Relaxed structures: P63/mmc CaIn2P2(0001) on I4/mmm Li2CN2(101)

6 cells of CaIn2P2(0001) on 5 of Li2CN2(101), with [1-100] along [1-3-1]; the film is strained by +4.6% and −3.0% in the plane and −0.3% along its normal. The learned potential PET-MAD placed the film on the substrate, for up to three pairs of terminations. DFT then relaxed up to 6 Å on each side of the interface, with the rest of the substrate held and the rest of the film rigid, and the same atoms of each slab alone.

The strained slab of P63/mmc CaIn2P2(0001) alone (18 Ca, 36 In and 36 P atoms), relaxed in r2SCAN+rVV10:
90
Lattice="5.4528 4.7268 0 -7.2704 9.4536 0 0 0 38.4" pbc="T T F"
In 1.319 2.358 7.409
In 2.837 6.34 7.422
In -3.523 8.699 7.425
In 0.411 9.448 7.396
In -1.09 5.522 8.274
In -1.997 12.613 8.273
P -0.471 0.818 8.883
P -2.905 3.938 8.894
P 1.151 4.693 8.87
P -5.211 7.057 8.871
P -1.379 7.907 8.883
P -3.813 11.028 8.892
Ca 0.831 7.12 10.646
Ca -5.531 9.482 10.647
Ca -1.625 10.178 10.649
Ca -0.718 3.088 10.651
Ca 3.163 3.952 10.71
Ca -3.199 6.316 10.71
P 1.424 2.349 12.464
P -0.999 5.5 12.464
P 2.939 6.288 12.464
P -3.422 8.651 12.464
P 0.516 9.439 12.464
P -1.908 12.59 12.464
In -0.349 0.764 13.627
In -2.772 3.916 13.627
In 1.166 4.703 13.627
In -5.196 7.067 13.627
In -1.258 7.854 13.627
In -3.681 11.006 13.627
In -0.354 0.771 16.407
In -2.777 3.922 16.407
In 1.161 4.71 16.407
In -5.201 7.073 16.407
In -1.263 7.861 16.407
In -3.686 11.012 16.407
P 1.42 2.355 17.572
P -1.004 5.506 17.572
P 2.934 6.294 17.572
P -3.427 8.658 17.572
P 0.511 9.445 17.572
P -1.912 12.597 17.572
Ca -0.71 3.143 19.356
Ca 3.229 3.931 19.356
Ca -3.133 6.294 19.356
Ca 0.805 7.082 19.356
Ca -5.556 9.445 19.356
Ca -1.618 10.233 19.356
P -0.413 0.785 21.141
P -2.837 3.936 21.141
P 1.101 4.724 21.141
P -5.26 7.088 21.141
P -1.322 7.875 21.141
P -3.746 11.027 21.141
In 1.36 2.369 22.307
In -1.064 5.52 22.307
In 2.874 6.308 22.307
In -3.487 8.671 22.307
In 0.451 9.459 22.307
In -1.973 12.61 22.307
In 1.364 2.364 25.089
In -1.059 5.516 25.089
In 2.879 6.303 25.089
In -3.483 8.667 25.089
In 0.455 9.455 25.089
In -1.968 12.606 25.089
P -0.41 0.779 26.255
P -2.833 3.93 26.255
P 1.105 4.718 26.255
P -5.256 7.082 26.255
P -1.318 7.869 26.255
P -3.742 11.021 26.255
Ca -0.685 3.133 28.065
Ca 3.253 3.921 28.065
Ca -3.109 6.285 28.065
Ca 0.829 7.072 28.065
Ca -5.532 9.436 28.065
Ca -1.594 10.224 28.065
P 1.463 2.34 29.791
P -0.961 5.491 29.791
P 2.978 6.279 29.791
P -3.384 8.642 29.791
P 0.554 9.43 29.791
P -1.869 12.581 29.791
In -0.289 0.752 31.026
In -2.713 3.903 31.026
In 1.225 4.691 31.026
In -5.136 7.054 31.026
In -1.198 7.842 31.026
In -3.622 10.993 31.026
